Relaxed point defects in Zr2InN (P63/mmc)

Each is one defect in a periodic cell, named by the atoms that it adds and removes. Nearby atoms may have rearranged, and its site needn't be the most stable one. Unless it was free, the lattice is the bulk crystal's, which may come from another functional.

One interstitial F atom (FIn18N18Zr36), relaxed in PBEsol with the lattice free:
73
Lattice="4.9019 8.4903 0 4.9019 -8.4903 0 0 0 -14.8382" pbc="T T T"
N 4.903 -8.485 -14.817
N 3.269 -5.659 -14.832
N 1.632 -2.823 -14.832
N 3.266 0.008 -14.832
N 6.54 0.008 -14.832
N 1.636 2.832 -14.832
N 4.903 2.835 -14.825
N 3.273 5.667 -14.832
Zr 4.903 -4.689 -13.634
Zr 3.289 -1.893 -13.634
Zr 6.518 -1.893 -13.634
Zr 1.631 0.946 -13.575
Zr 4.903 0.945 -13.585
Zr 8.176 0.946 -13.575
Zr 3.266 3.781 -13.585
Zr 6.54 3.781 -13.585
Zr 4.903 6.614 -13.575
In 4.903 -6.387 -11.185
In 1.818 -1.044 -11.185
In 7.989 -1.044 -11.185
In 3.27 -3.768 -11.117
In 6.537 -3.768 -11.117
In 4.903 -0.938 -11.117
In 3.265 1.889 -11.11
In 6.542 1.889 -11.11
In 4.903 4.728 -11.11
F 4.903 -8.485 -9.711
Zr 4.903 -4.706 -8.625
Zr 3.274 -1.884 -8.625
Zr 6.533 -1.884 -8.625
Zr 1.647 0.955 -8.613
Zr 4.903 0.958 -8.635
Zr 8.16 0.955 -8.613
Zr 3.277 3.774 -8.635
Zr 6.53 3.774 -8.635
Zr 4.903 6.595 -8.613
N 4.903 -2.825 -7.378
N 3.273 0.013 -7.393
N 6.534 0.013 -7.393
N 1.644 2.834 -7.393
N 4.903 2.835 -7.385
N 8.163 2.834 -7.393
N 3.275 5.659 -7.393
N 6.532 5.659 -7.393
N 4.903 -8.485 -7.254
Zr 3.265 -3.771 -6.152
Zr 6.541 -3.771 -6.152
Zr 4.903 -0.933 -6.152
Zr 4.903 -6.576 -6.147
Zr 1.655 -0.949 -6.147
Zr 8.152 -0.949 -6.147
Zr 3.277 1.896 -6.143
Zr 6.53 1.896 -6.143
Zr 4.903 4.713 -6.143
In 4.903 -4.703 -3.689
In 3.277 -1.886 -3.689
In 6.53 -1.886 -3.689
In 1.633 0.947 -3.693
In 8.173 0.947 -3.693
In 4.903 0.959 -3.69
In 3.278 3.774 -3.69
In 6.529 3.774 -3.69
In 4.903 6.611 -3.693
Zr 4.903 -6.607 -1.23
Zr 3.259 -3.774 -1.243
Zr 6.547 -3.774 -1.243
Zr 1.628 -0.934 -1.23
Zr 4.903 -0.927 -1.243
Zr 8.179 -0.934 -1.23
Zr 3.271 1.893 -1.23
Zr 6.536 1.893 -1.23
Zr 4.903 4.72 -1.23
N 4.903 -2.825 -0.044
